Relaxed structures: amorphous SiO2/HfO2 with an oxide layer of 75% Nd and 25% Ga

Each slab has the added oxide between SiO2 below and HfO2 above. Learned potentials melted, quenched and relaxed it. DFT then relaxed only its middle, for up to 12 steps.

A slab (Ga2Hf24Nd6O108Si24), relaxed in r2SCAN:
164
Lattice="10.5 0 0 0 10.5 0 0 0 29" pbc="T T F"
O 2.688 8.373 5.109
O 5.634 8.903 5.149
O 8.114 7.74 5.207
O 8.917 5.226 5.441
O 0.233 7.231 5.431
O 9.83 2.774 5.654
O 2.514 5.866 5.779
Si 4.132 8.754 5.811
O 1.936 1.716 5.93
O 7.098 3.295 5.858
Si 9.237 6.753 5.869
Si 1.753 7.309 5.957
Si 7.04 8.724 5.953
O 4.581 2.198 6.119
O 4.945 4.82 6.1
Si 8.638 3.799 6.155
O 7.721 10.191 6.172
O 3.812 10.216 6.419
O 10.269 0.332 6.526
Si 0.407 1.832 6.481
Si 5.612 3.394 6.523
Si 3.354 1.25 6.63
Si 3.883 5.871 6.674
O 4.424 7.41 6.699
Si 8.854 0.055 7.285
O 9.16 6.843 7.492
O 6.888 8.104 7.475
O 1.863 7.658 7.576
O 8.757 3.938 7.782
O 0.353 2.418 8.019
O 8.46 1.379 8.135
O 5.71 3.415 8.127
O 3.043 1.366 8.199
O 3.432 5.638 8.229
Si 8.254 7.881 8.347
O 9.001 9.326 8.329
Si 9.342 2.672 8.613
Si 2.546 6.866 8.854
O 3.8 7.577 9.624
Si 3.688 1.548 9.667
Si 5.421 3.821 9.666
O 5.147 0.834 9.807
O 8.035 7.257 9.802
O 3.95 3.137 10.032
O 5.556 5.406 9.961
O 1.438 6.744 10.062
O 9.319 2.91 10.17
O 6.53 2.965 10.508
O 2.623 0.938 10.724
Si 4.647 6.615 10.664
Si 6.314 1.36 10.855
O 7.619 0.479 10.985
Si 8.762 6.83 11.176
O 9.158 5.287 11.263
O 10.03 7.888 11.308
O 5.581 7.703 11.408
Si 9.531 3.731 11.533
Si 1.147 7.574 11.458
O 3.654 5.834 11.623
O 1.92 8.995 11.599
Si 2.071 0.077 11.971
O 0.546 3.48 12.021
O 5.539 1.442 12.29
O 0.604 0.573 12.439
O 7.88 7.316 12.426
Nd 8.659 9.749 12.562
O 8.743 2.98 12.77
O 1.274 6.723 12.838
Nd 2.394 4.555 12.858
Si 6.317 7.759 12.852
O 3.213 0.325 13.174
Si 4.412 1.47 13.395
Ga 10.313 1.994 13.372
O 6.599 9.223 13.427
O 3.819 2.949 13.671
O 5.63 6.704 13.825
O 9.232 0.675 14.342
O 10.288 8.543 14.34
O 8.5 5.383 14.593
O 0.756 2.853 14.666
Nd 7.404 3.571 14.731
O 3.218 7.999 14.745
O 5.104 1.209 14.847
Hf 1.344 7.299 14.85
O 2.707 5.504 14.976
Hf 4.497 6.473 15.41
O 5.391 4.651 15.458
Nd 3.936 9.899 15.706
Hf 10.045 9.925 15.758
Hf 4.223 3.048 15.906
O 2.648 1.632 16.015
Si 1.143 2.249 16.123
O 0.432 6.031 16.24
Ga 9.139 5.439 16.262
O 5.611 8.043 16.34
O 1.392 8.996 16.355
O 0.171 1.086 16.664
O 8.42 3.777 16.81
O 8.767 9.36 17.143
O 0.921 3.393 17.249
O 5.503 2.508 17.26
O 3.295 3.902 17.465
O 3.392 6.595 17.516
O 8.376 6.603 17.565
Hf 7.035 8.186 17.678
Hf 1.706 5.274 17.763
O 3.637 9.99 17.951
Hf 1.783 8.946 18.393
O 6.8 10.069 18.489
O 0.799 7.234 18.618
Nd 7.208 3.21 18.673
O 0.387 10.211 18.967
O 0.231 4.819 19.119
Hf 8.911 10.113 19.14
Hf 4.063 3.073 19.198
O 5.396 4.718 19.203
O 5.671 7.92 19.15
Hf 4.338 6.428 19.321
Hf 9.485 6.393 19.337
Nd 0.36 2.527 19.403
Hf 4.972 10.069 19.402
O 5.328 1.523 19.614
O 8.559 1.5 19.663
O 2.549 1.788 19.738
O 2.843 4.923 19.747
O 8.399 8.261 19.721
O 8.17 4.983 19.842
O 3.094 8.333 19.832
O 9.43 3.147 21.415
O 4.179 3.155 21.413
O 4.185 6.647 21.413
O 9.434 6.65 21.412
O 4.184 10.145 21.416
O 9.433 10.147 21.415
O 1.654 3.148 21.61
O 6.904 3.149 21.609
O 6.909 6.65 21.612
O 1.66 6.651 21.605
O 1.657 10.149 21.61
O 6.907 10.148 21.607
Hf 2.77 1.399 21.899
Hf 8.021 1.399 21.899
Hf 2.772 4.9 21.897
Hf 8.021 4.899 21.898
Hf 2.776 8.4 21.899
Hf 8.025 8.399 21.9
Hf 0.184 3.147 22.999
Hf 5.433 3.149 22.996
Hf 0.191 6.649 22.994
Hf 5.438 6.649 22.999
Hf 0.188 10.146 22.998
Hf 5.441 10.147 22.997
O 1.334 1.398 23.426
O 4.144 1.404 23.368
O 6.584 1.397 23.422
O 9.393 1.399 23.372
O 1.334 4.899 23.42
O 4.141 4.902 23.373
O 6.583 4.897 23.423
O 9.394 4.902 23.369
O 1.34 8.397 23.422
O 4.149 8.398 23.373
O 6.59 8.4 23.424
O 9.4 8.4 23.372

A slab (Ga2Hf24Nd6O108Si24), relaxed in r2SCAN:
164
Lattice="10.5 0 0 0 10.5 0 0 0 29" pbc="T T F"
O 8.064 9.692 5.077
O 6.904 7.275 5.318
O 8.141 2.042 5.518
O 1.685 6.778 5.588
O 9.667 7.594 5.593
O 1.143 9.414 5.582
O 4.306 6.373 5.715
Si 8.178 8.204 5.782
O 1.596 1.596 5.896
O 2.412 4.269 5.956
Si 8.206 0.493 6.072
Si 0.683 7.931 6.116
Si 2.838 5.842 6.242
O 10.346 3.455 6.271
Si 5.647 7.048 6.371
Si 0.858 0.258 6.464
Si 1.409 3.101 6.529
O 9.749 0.4 6.586
Si 8.802 3.103 6.595
O 8.108 4.556 6.77
O 5.395 8.51 7.1
O 6.993 0.261 7.167
O 7.948 8.412 7.403
O 6.148 6.028 7.519
O 0.767 7.976 7.746
O 2.857 6.079 7.836
Si 6.639 9.309 7.835
O 8.52 2.298 7.992
O 1.36 10.481 7.987
O 1.627 2.932 8.116
Si 7.375 5.182 8.087
O 4.005 1.412 8.758
Si 0.899 9.18 8.837
O 6.852 3.969 9.021
O 8.297 6.123 9.029
O 5.765 9.702 9.141
Si 2.794 2.445 9.191
Si 7.643 2.618 9.333
Si 2.858 5.423 9.342
O 3.443 3.909 9.452
Si 5.218 0.653 9.571
O 6.562 1.498 9.566
O 2.155 8.748 9.813
O 10.256 9.797 9.786
O 1.394 5.538 10.06
O 6.086 7.1 10.075
Si 7.686 7.027 10.236
O 8.076 8.6 10.179
O 3.78 6.225 10.358
O 2.179 1.783 10.544
O 10.273 7.452 10.711
O 8.321 2.857 10.797
Si 9.501 8.892 10.902
O 4.742 0.452 11.1
Si 4.913 7.01 11.151
Si 0.802 6.385 11.307
Si 2.586 8.687 11.363
O 4.169 8.409 11.604
O 8.045 6.481 11.686
Si 2.12 1.206 12.059
O 5.969 2.463 12.107
O 1.912 7.351 12.092
O 2.126 10.047 12.133
Si 7.539 2.872 12.229
O 0.168 5.371 12.394
O 9.419 9.415 12.38
Si 5.083 1.177 12.502
O 5.394 6.325 12.533
O 3.525 1.516 12.991
O 1.088 1.966 12.97
O 8.236 1.787 13.204
O 7.61 4.186 13.158
Hf 7.345 6.193 13.482
O 5.677 0.283 13.704
O 4.351 3.998 13.99
Si 0.045 5.325 14.019
Nd 8.114 10.082 14.069
O 6.913 8.059 14.195
Nd 3.804 6.258 14.328
Nd 2.241 3.089 14.605
O 1.554 5.558 14.578
O 9.248 6.157 14.552
Ga 8.774 2.724 14.722
O 10.276 3.832 14.698
O 6.168 5.812 15.215
Nd 3.722 10.412 15.183
O 9.291 1.124 15.454
Hf 5.524 3.767 15.583
O 4.255 8.12 15.824
O 1.817 1.243 15.905
O 4.396 1.967 15.937
O 7.618 3.513 15.946
O 3.928 4.899 16.235
Hf 6.491 7.784 16.159
O 8.219 9.066 16.206
Ga 0.13 1.206 16.634
Nd 9.272 5.028 16.999
O 7.867 6.868 17.383
O 5.907 9.284 17.498
O 3.584 10.292 17.479
O 10.478 2.904 17.553
O 10.495 7.012 17.635
O 0.057 10.122 17.647
O 5.432 3.36 17.734
O 5.416 6.687 17.814
Hf 9.156 8.536 17.855
Hf 3.936 1.736 18.014
Hf 4.009 8.354 18.061
Hf 4.15 5.013 18.189
O 2.823 6.498 18.308
O 2.82 3.525 18.421
O 7.841 0.772 18.741
O 8.03 4.955 19.04
O 2.317 1.32 19.2
Nd 7.142 2.858 19.224
O 2.346 8.676 19.239
Hf 1.024 3.026 19.272
Hf 6.822 6.518 19.307
Hf 1.132 6.888 19.285
Hf 6.522 10.016 19.295
O 7.782 8.391 19.41
Hf 1.112 10.248 19.372
O 5.208 1.269 19.572
O 0.382 4.96 19.642
O 5.074 8.422 19.814
O 10.379 8.489 19.799
O 10.394 1.435 19.888
O 5.331 5.052 19.853
O 1.145 3.181 21.447
O 1.149 6.677 21.447
O 1.145 10.175 21.447
O 6.4 3.178 21.456
O 6.4 6.671 21.452
O 6.394 10.181 21.454
O 3.87 3.177 21.641
O 3.873 6.677 21.649
O 9.121 6.681 21.644
O 3.868 10.18 21.649
O 9.114 10.178 21.639
O 9.12 3.181 21.651
Hf 4.985 1.43 21.938
Hf 10.23 1.427 21.927
Hf 4.987 4.927 21.935
Hf 10.235 4.932 21.933
Hf 4.983 8.429 21.935
Hf 10.234 8.431 21.929
Hf 2.397 3.177 23.031
Hf 7.648 3.179 23.042
Hf 2.397 6.676 23.035
Hf 7.65 6.678 23.037
Hf 2.394 10.177 23.034
Hf 7.648 10.177 23.036
O 1.098 1.427 23.4
O 6.351 1.432 23.415
O 1.099 4.933 23.41
O 6.351 4.927 23.413
O 1.101 8.43 23.404
O 6.354 8.427 23.405
O 3.539 1.432 23.459
O 8.793 1.423 23.455
O 3.541 4.923 23.454
O 8.795 4.933 23.46
O 3.542 8.427 23.46
O 8.796 8.43 23.457

A slab (Ga2Hf24Nd6O108Si24), relaxed in r2SCAN:
164
Lattice="10.5 0 0 0 10.5 0 0 0 29" pbc="T T F"
O 3.106 8.949 5.014
O 0.48 10.253 5.043
O 5.95 8.423 5.165
O 4.925 0.256 5.495
O 8.492 9.428 5.602
O 8.967 1.576 5.743
Si 4.584 9.181 5.692
Si 1.683 9.349 5.737
O 7.892 6.78 5.84
Si 9.61 0.079 5.921
Si 7.364 8.308 6.009
O 0.907 7.991 6.13
O 6.48 2.259 6.258
O 8.209 4.13 6.433
O 10.202 5.732 6.553
Si 5.309 1.259 6.699
Si 8.014 2.541 6.665
Si 8.597 5.654 6.784
O 2.145 10.183 7.049
O 3.987 2.076 7.067
Si 0.682 6.831 7.209
O 4.511 8.769 7.286
O 10.131 0.107 7.479
O 2.105 6.207 7.58
O 7.072 8.589 7.592
Si 1.116 0.447 8.042
O 5.833 0.377 7.961
O 1.533 2.036 8.027
O 8.243 2.182 8.237
Si 5.747 9.278 8.231
Si 3.064 2.583 8.265
O 3.358 4.165 8.333
O 8.265 6.064 8.334
O 0.012 7.313 8.613
Si 2.675 5.5 8.9
Si 9.189 6.878 9.427
O 1.238 10.242 9.466
O 3.553 1.737 9.574
O 5.732 8.883 9.739
Si 8.378 2.256 9.842
O 1.399 4.863 9.834
O 3.499 6.569 9.801
O 8.637 8.294 10.035
O 9.646 3.222 10.241
O 8.615 0.678 10.298
O 6.964 2.783 10.478
O 9.579 5.849 10.617
Si 0.059 4.526 10.755
Si 8.799 9.672 10.886
Si 1.407 9.869 11.02
Si 3.767 1.32 11.121
O 2.24 8.471 11.217
Si 3.362 7.271 11.293
Si 5.703 9.305 11.273
O 4.948 0.218 11.398
O 10.329 9.685 11.528
O 2.356 0.599 11.6
O 4.423 2.724 11.708
Si 6.049 3.256 11.767
O 4.818 8.017 11.8
O 7.295 9.53 11.782
O 6.074 4.804 12.14
O 0.44 4.274 12.315
O 3.216 6.126 12.376
O 6.674 2.438 13.039
Nd 2.7 4.167 13.59
Nd 5.483 6.51 13.707
Nd 7.208 0.168 14.049
O 2.896 1.998 13.994
O 5.214 9.455 14.188
Nd 9.677 4.134 14.376
O 7.297 7.633 14.421
O 9.352 9.721 14.357
O 9.071 1.918 14.609
Ga 6.255 3.466 14.554
O 4.724 4.463 14.67
O 3.465 7.449 14.808
O 2.656 9.959 14.884
O 10.084 6.646 15.06
Si 3.968 8.983 15.072
Si 2.621 1.061 15.244
O 7.561 4.565 15.226
O 6.291 1.826 15.48
O 1.233 4.461 15.52
Hf 8.806 8.09 15.503
Hf 9.859 0.576 15.825
O 1.196 1.377 15.935
Nd 1.464 7.2 16.171
O 3.86 1.269 16.342
O 7.88 10.035 16.32
O 0.148 9.17 16.604
Si 5.337 1.71 16.733
O 4.271 8.958 16.674
O 9.566 3.115 17.259
Hf 0.813 4.009 17.497
Nd 7.816 4.742 17.544
O 5.557 3.109 17.559
O 8.293 7.591 17.55
O 10.081 5.631 17.832
O 5.837 0.678 17.919
O 2.632 3.04 17.907
O 2.497 5.64 17.895
O 9.558 0.609 17.976
O 5.664 5.748 17.977
Hf 7.926 9.608 18.262
O 2.377 0.057 18.362
Hf 4.121 4.394 18.355
Hf 4.266 9.713 18.462
Ga 0.574 9.765 18.46
O 1.214 7.97 18.589
O 6.216 8.806 18.945
Hf 9.568 6.949 19.342
O 0.66 3.014 19.435
O 7.687 3.102 19.37
O 9.487 8.925 19.372
Hf 2.395 1.764 19.528
Hf 9.44 1.97 19.461
Hf 5.823 6.965 19.541
O 3.938 8.092 19.527
Hf 6.029 1.962 19.631
Hf 2.377 6.785 19.603
O 4.278 3.048 19.837
O 7.727 6.108 19.875
O 7.66 0.559 19.961
O 4.165 5.653 20.048
O 0.631 0.544 20.051
O 4.277 0.564 20.052
O 0.656 5.881 20.147
O 2.431 1.739 21.685
O 5.932 1.738 21.689
O 9.432 1.739 21.688
O 2.433 6.99 21.694
O 5.932 6.986 21.691
O 9.436 6.99 21.691
O 2.436 4.463 21.884
O 5.935 4.46 21.885
O 9.436 4.463 21.889
O 2.436 9.711 21.887
O 5.936 9.71 21.883
O 9.434 9.711 21.885
Hf 0.684 0.326 22.17
Hf 4.186 0.324 22.169
Hf 7.686 0.326 22.172
Hf 0.685 5.578 22.176
Hf 4.186 5.577 22.174
Hf 7.685 5.575 22.173
Hf 2.435 2.988 23.271
Hf 5.934 2.988 23.275
Hf 9.435 2.988 23.274
Hf 2.434 8.24 23.279
Hf 5.934 8.239 23.275
Hf 9.434 8.239 23.276
O 0.684 1.693 23.642
O 4.184 1.692 23.639
O 7.685 1.692 23.646
O 0.684 6.944 23.65
O 4.186 6.943 23.647
O 7.685 6.943 23.645
O 0.687 4.133 23.698
O 4.185 4.134 23.699
O 7.683 4.133 23.7
O 0.684 9.387 23.698
O 4.186 9.385 23.699
O 7.683 9.384 23.699

A slab (Ga2Hf24Nd6O108Si24), relaxed in r2SCAN:
164
Lattice="10.5 0 0 0 10.5 0 0 0 29" pbc="T T F"
O 5.563 3.87 5.097
O 8.309 4.967 5.111
O 2.836 3.386 5.331
O 0.028 6.51 5.37
O 0.514 9.245 5.486
O 0.252 3.848 5.594
O 1.137 1.319 5.788
Si 7.028 4.199 5.798
Si 9.777 5.136 5.833
O 6.629 0.207 5.991
O 9.182 0.542 6.01
O 7.637 2.713 6.007
Si 4.324 3.213 5.973
O 4.456 1.588 6.101
Si 1.472 2.885 6.067
Si 0.607 7.782 6.2
O 4.326 9.26 6.15
Si 0.201 0.11 6.321
Si 5.103 0.162 6.543
Si 7.81 1.194 6.506
O 2.194 7.564 6.519
O 6.644 5.121 7.094
Si 3.623 8.075 7.089
O 4.559 6.758 7.303
O 4.365 4.037 7.395
O 9.522 5.233 7.42
O 10.154 7.907 7.524
O 1.792 2.909 7.659
Si 5.218 5.362 7.862
O 0.399 10.289 7.943
O 7.838 1.337 8.108
O 5.194 0.178 8.151
O 3.38 8.829 8.515
Si 10.381 8.952 8.756
Si 9.4 4.838 8.973
Si 1.712 3.499 9.185
O 8.282 3.683 9.211
Si 4.516 9.71 9.272
Si 7.552 2.242 9.409
O 0.404 4.424 9.395
O 5.275 5.52 9.452
O 2.999 4.317 9.737
O 9.102 8.733 9.747
O 5.952 2.347 9.81
O 1.111 8.774 9.824
O 9.024 6.101 9.897
O 5.78 9.027 9.995
O 1.493 2.269 10.188
O 3.486 10.193 10.408
O 8.256 1.449 10.614
Si 4.194 5.053 10.591
Si 8.909 7.457 10.764
Si 2.112 9.457 10.916
Si 5.186 2.466 11.285
O 7.366 7.449 11.364
O 3.686 1.916 11.536
O 5.051 4.043 11.542
Si 6.339 8.74 11.497
O 1.397 0.231 11.644
Si 2.069 1.722 11.587
O 3.604 6.134 11.562
Si 7.62 1.011 12.03
O 7.328 9.93 12.002
O 9.765 7.382 12.142
O 2.357 8.413 12.094
O 6.196 1.751 12.302
O 5.215 8.396 12.539
O 1.452 2.424 12.932
Ga 3.735 7.345 12.939
O 8.68 1.526 13.107
O 8.876 4.171 13.454
Nd 8.094 6.27 13.637
Nd 0.716 8.409 13.8
Nd 0.992 4.692 13.921
O 2.263 6.737 14.057
Si 8.677 2.742 14.205
Ga 0.941 1.182 14.309
O 2.193 10.252 14.292
O 10.048 10.399 14.539
O 4.873 7.073 14.681
O 7.917 8.81 14.743
O 10.058 6.343 14.926
O 10.124 2.582 15.02
O 7.355 2.531 15.075
O 4.355 1.852 15.309
O 2.467 4.362 15.459
Si 8.998 9.712 15.564
O 5.245 9.962 15.554
Hf 6.143 8.112 15.739
O 7.47 6.45 15.793
Hf 3.263 0.076 15.958
O 1.738 1.634 15.959
Hf 6.164 1.332 16.147
Nd 3.145 6.561 16.282
O 10.001 8.671 16.372
O 8.154 0.24 16.53
Hf 3.486 3.072 16.699
Hf 9.217 6.802 16.81
O 2.522 8.889 16.778
Hf 0.176 2.306 17.145
O 9.11 3.488 17.339
O 5.002 7.732 17.323
O 5.573 2.727 17.369
O 4.251 4.874 17.43
O 3.397 1.278 17.779
O 7.909 8.292 17.799
O 1.544 3.581 17.882
O 0.518 6.479 17.949
O 5.896 0.019 18.041
O 10.203 0.738 18.23
O 8.393 5.846 18.533
Nd 1.324 8.767 18.712
Hf 8.321 10.469 18.668
O 2.89 6.601 19.04
Hf 5.086 8.86 18.954
O 7.645 1.795 19.112
Hf 8.282 3.791 19.062
Hf 1.392 5.073 19.219
Hf 4.656 5.498 19.28
Nd 5.122 1.833 19.396
O 5.989 7.033 19.603
Hf 7.966 7.457 19.645
O 9.621 8.963 19.712
O 3.324 9.351 19.748
O 6.313 4.136 19.782
O 3.203 4.132 19.88
O 10.109 4.17 19.872
O 6.869 9.332 19.921
O 1.298 0.299 21.476
O 4.803 0.297 21.475
O 8.302 0.301 21.476
O 1.307 5.55 21.489
O 4.806 5.549 21.489
O 8.309 5.554 21.495
O 1.302 3.023 21.68
O 4.805 3.022 21.677
O 8.305 3.026 21.684
O 1.307 8.27 21.672
O 4.805 8.268 21.673
O 8.306 8.272 21.681
Hf 3.055 4.138 21.969
Hf 6.555 4.14 21.974
Hf 10.055 4.14 21.977
Hf 3.056 9.386 21.955
Hf 6.554 9.385 21.959
Hf 10.057 9.388 21.957
Hf 1.302 1.548 23.064
Hf 4.803 1.548 23.062
Hf 8.302 1.548 23.065
Hf 1.308 6.803 23.071
Hf 4.806 6.801 23.072
Hf 8.308 6.805 23.077
O 3.053 0.255 23.427
O 6.552 0.253 23.432
O 10.05 0.253 23.432
O 3.058 5.506 23.444
O 6.556 5.506 23.449
O 3.053 2.695 23.493
O 6.552 2.695 23.496
O 10.053 2.694 23.498
O 10.063 5.507 23.452
O 6.554 7.949 23.493
O 3.056 7.951 23.491
O 10.06 7.951 23.491

A slab (Ga2Hf24Nd6O108Si24), relaxed in r2SCAN:
164
Lattice="10.5 0 0 0 10.5 0 0 0 29" pbc="T T F"
O 8.124 0.929 5.152
O 7.974 6.078 5.296
O 0.269 1.223 5.424
O 9.106 3.44 5.352
O 7.489 8.835 5.369
O 5.513 0.102 5.465
Si 9.298 1.867 5.79
Si 7.098 10.354 5.814
O 2.879 0.58 5.964
Si 7.268 7.373 6.049
O 4.642 2.486 6.057
Si 8.251 4.642 6.074
O 5.643 7.14 6.089
O 1.047 9.253 6.229
Si 1.318 0.357 6.344
Si 4.408 0.924 6.348
O 6.774 4.021 6.274
O 4.247 4.987 6.311
O 2.831 7.26 6.408
Si 5.257 3.793 6.743
Si 4.265 6.544 6.731
Si 1.547 7.996 7.135
O 7.22 0.104 7.426
O 9.171 1.807 7.41
O 0.276 7.023 7.417
O 9.016 5.047 7.464
O 8.074 7.434 7.483
O 4.71 0.629 7.938
O 1.049 0.831 7.881
Si 9.333 6.546 8.038
O 5.75 8.758 8.242
O 5.366 3.629 8.356
O 4.401 6.579 8.353
O 2.059 8.61 8.542
Si 6.03 10.327 8.479
Si 10.263 1.562 8.562
O 2.837 3.448 8.916
O 0.255 2.987 9.161
Si 5.103 7.69 9.251
Si 4.33 3.499 9.605
O 9.566 6.898 9.605
O 9.678 0.806 9.88
O 6.305 0.11 10.015
Si 1.581 3.42 9.966
Si 2.495 8.775 10.086
O 6.311 7.148 10.169
O 4.492 2.001 10.345
O 4.052 8.369 10.259
O 7.016 2.548 10.508
O 2.368 10.309 10.542
Si 5.902 1.46 10.827
O 8.63 4.955 10.807
O 4.434 4.478 10.855
O 1.508 4.708 10.862
Si 9.319 6.343 11.094
O 1.671 7.856 11.117
O 1.896 2.258 11.204
Si 9.546 0.841 11.494
Ga 8.038 3.504 11.545
Si 6.683 7.391 11.685
Si 1.946 0.728 11.793
O 8.345 10.329 11.836
O 8.284 7.367 11.9
O 0.395 0.32 12.207
O 9.275 2.297 12.243
O 10.442 6.319 12.245
O 5.983 0.96 12.392
O 6.272 8.776 12.441
Si 1.274 7.223 12.543
Nd 2.928 4.123 12.585
O 6.098 6.209 12.595
Si 6.992 10.23 12.698
O 2.721 0.554 13.181
O 7.662 4.121 13.328
O 2.325 6.228 13.295
Si 6.36 5.063 13.686
O 0.894 8.291 13.681
O 0.923 3.766 13.99
O 4.984 4.309 14.018
O 7.427 10.185 14.241
Hf 9.567 3.404 14.266
Nd 7.846 7.868 14.736
Nd 1.706 9.993 14.935
O 6.637 5.854 15.097
Nd 1.261 5.832 15.374
O 9.071 2.033 15.625
O 9.641 4.787 15.666
O 9.691 8.054 15.943
O 3.086 4.446 16
Hf 5.063 4.781 16.119
Nd 7.059 0.839 16.186
O 2.396 7.974 16.156
O 2.256 1.423 16.32
O 6.031 3.02 16.273
O 6.58 8.769 16.36
Hf 2.819 2.78 17.496
O 5.028 6.459 17.495
Nd 9.402 3.323 17.59
O 8.426 10.07 17.715
Hf 9.675 8.436 17.82
O 1.164 3.989 17.921
O 7.484 4.58 17.917
O 0.938 9.655 17.856
O 4.495 4.038 18.055
Hf 6.057 8.087 18.111
Hf 2.426 8.217 18.064
O 4.282 9.166 18.096
O 4.92 1.521 18.162
Ga 6.13 3.085 18.253
O 0.585 6.964 18.283
O 7.547 1.924 18.403
O 8.091 7.35 18.465
O 2.556 1.493 19.185
O 9.931 1.584 19.333
O 2.837 6.663 19.291
Hf 4.314 0.18 19.429
Hf 1.139 5.34 19.435
Hf 0.963 0.353 19.522
Hf 8.219 0.404 19.49
Hf 4.472 5.504 19.473
Hf 7.743 5.652 19.521
O 9.663 4.735 19.799
O 6.028 6.801 19.835
O 6.268 9.805 19.756
O 6.178 4.155 20.008
O 2.768 4.272 20.046
O 2.601 9.488 19.973
O 9.736 9.481 19.959
O 0.953 0.194 21.611
O 4.452 0.201 21.608
O 7.953 0.201 21.61
O 0.956 5.444 21.615
O 4.453 5.452 21.613
O 7.952 5.453 21.615
O 0.955 2.918 21.806
O 4.454 2.926 21.809
O 7.957 2.927 21.803
O 0.953 8.168 21.797
O 4.454 8.174 21.81
O 7.952 8.175 21.809
Hf 2.703 4.039 22.098
Hf 6.205 4.043 22.094
Hf 9.707 4.041 22.097
Hf 2.702 9.288 22.09
Hf 6.203 9.291 22.096
Hf 9.704 9.29 22.091
Hf 0.953 1.45 23.197
Hf 4.452 1.453 23.194
Hf 7.954 1.457 23.192
Hf 0.953 6.705 23.195
Hf 4.453 6.703 23.199
Hf 7.953 6.706 23.2
O 2.702 0.158 23.562
O 6.2 0.163 23.565
O 9.702 0.16 23.563
O 2.701 2.6 23.626
O 6.206 2.603 23.618
O 9.704 2.602 23.623
O 2.706 5.41 23.569
O 6.201 5.412 23.568
O 9.704 5.412 23.568
O 2.698 7.853 23.621
O 6.204 7.854 23.627
O 9.707 7.855 23.619

A slab (Ga2Hf24Nd6O108Si24), relaxed in r2SCAN:
164
Lattice="10.5 0 0 0 10.5 0 0 0 29" pbc="T T F"
O 7.371 4.934 5.21
O 4.651 5.591 5.182
O 2.756 3.813 5.419
O 6.246 7.569 5.397
O 1.428 1.684 5.458
O 9.384 2.866 5.452
O 9.777 0.232 5.722
Si 6.162 5.963 5.699
O 4.251 1.66 5.884
Si 10.389 1.69 6.026
Si 8.045 3.649 6.039
Si 3.29 5.213 6.001
O 2.093 6.323 6.013
O 6.211 10.37 6.023
Si 2.782 2.344 6.106
O 6.855 2.518 6.062
O 8.3 8.687 6.17
Si 6.706 8.83 6.343
O 0.492 8.458 6.36
Si 5.757 1.38 6.497
Si 9.676 9.382 6.606
Si 1.117 7.121 7.052
O 6.214 5.723 7.305
O 8.59 4.231 7.479
O 3.717 4.89 7.531
O 10.267 6.33 7.538
O 10.495 1.789 7.658
O 2.528 2.356 7.725
O 6.161 8.542 7.84
O 5.701 1.542 8.11
O 9.468 9.701 8.176
O 0.676 4.146 8.342
Si 9.78 4.975 8.304
Si 5.046 5.304 8.337
O 2.06 7.514 8.323
Si 1.121 2.605 8.499
Si 5.696 10.05 8.593
O 4.194 9.479 8.922
O 4.551 6.723 9.023
Si 3.462 7.923 9.176
O 5.435 4.265 9.489
O 7.044 10.301 9.467
Si 8.636 9.94 9.561
O 9.341 5.257 9.847
O 1.152 1.993 9.976
O 9.39 0.627 10.361
O 8.655 8.621 10.5
O 3.024 8.016 10.687
Si 0.299 1.074 11.026
Si 5.024 3.87 10.988
O 3.411 3.83 11.284
O 0.995 4.748 11.305
Si 10.033 5.417 11.306
O 5.832 2.513 11.376
O 1.255 10.416 11.623
O 10.27 7.031 11.661
Si 8.964 8.066 11.972
O 5.533 4.978 12.08
Si 2.311 4.61 12.248
O 0.04 2.03 12.307
Nd 1.774 8.197 12.365
O 9.095 4.847 12.491
O 7.861 7.017 12.525
O 4.395 0.704 12.641
Si 5.644 1.647 12.777
O 2.654 6.05 12.89
O 9.304 9.085 13.148
O 7.075 1.114 13.343
Nd 2.28 1.35 13.306
Nd 8.807 2.703 13.516
O 2.121 3.712 13.607
Si 5.65 4.524 13.614
O 5.243 2.952 13.845
Si 8.255 6.024 13.795
O 7.237 4.696 14.029
O 2.678 9.505 14.1
O 4.901 5.453 14.687
O 9.58 5.827 14.743
Nd 7.659 9.446 14.93
O 0.654 0.695 14.989
O 7.396 7.017 14.966
O 5.41 9.214 15.039
Si 3.958 9.821 15.133
Nd 2.622 5.46 15.215
O 1.213 7.332 15.228
O 3.833 0.948 15.263
O 9.1 2.601 15.742
Hf 1.197 9.328 15.758
O 9.738 8.739 16.123
O 6.407 3.649 16.241
Hf 6.401 5.676 16.216
O 3.175 9.102 16.413
Ga 0.109 1.612 16.527
Hf 4.827 2.25 16.505
Hf 10.086 6.705 16.475
O 6.596 0.91 16.573
O 3.347 3.636 16.63
O 8.19 5.715 17.228
Hf 7.765 2.488 17.31
O 1.122 5.611 17.403
O 4.935 6.106 17.412
O 1.045 0.039 17.478
O 0.744 2.925 17.633
O 7.757 9.088 17.648
O 4.216 0.58 17.825
O 9.188 1.003 17.757
O 1.078 8.24 17.922
Ga 2.269 3.911 18.128
Hf 6.085 9.987 18.106
Hf 9.697 9.438 18.254
O 5.622 2.608 18.386
Hf 2.837 9.376 18.454
O 4.842 8.495 18.58
O 9.584 7.232 18.718
O 8.432 3.506 18.873
Hf 8.33 5.515 19.246
Hf 1.114 6.607 19.315
Hf 4.558 6.601 19.322
O 2.852 5.296 19.44
O 2.673 2.691 19.456
Hf 4.329 1.662 19.607
Nd 10.462 2.181 19.649
O 2.783 7.74 19.674
O 6.376 5.624 19.829
O 6.211 0.209 19.857
O 3.005 0.063 19.992
O 10.205 5.077 19.959
O 10.02 10.329 19.951
O 1.175 1.256 21.569
O 4.669 1.255 21.563
O 8.178 1.258 21.561
O 1.175 6.505 21.566
O 4.673 6.506 21.566
O 8.176 6.509 21.563
O 1.173 3.983 21.759
O 4.67 3.984 21.755
O 8.172 3.986 21.756
O 1.176 9.232 21.757
O 4.671 9.234 21.761
O 8.175 9.238 21.757
Hf 6.422 5.103 22.049
Hf 9.922 5.103 22.049
Hf 6.423 10.351 22.048
Hf 2.922 5.104 22.05
Hf 2.923 10.352 22.055
Hf 9.926 10.354 22.05
Hf 4.671 2.518 23.144
Hf 8.173 2.517 23.144
Hf 1.173 7.768 23.149
Hf 4.673 7.767 23.149
Hf 8.174 7.77 23.145
Hf 1.173 2.519 23.151
O 2.924 1.229 23.523
O 6.424 1.228 23.514
O 9.923 1.228 23.521
O 2.922 6.478 23.521
O 6.424 6.478 23.517
O 9.924 6.48 23.517
O 2.923 3.67 23.577
O 6.42 3.667 23.57
O 9.92 3.669 23.575
O 2.922 8.919 23.581
O 6.423 8.919 23.574
O 9.924 8.921 23.575
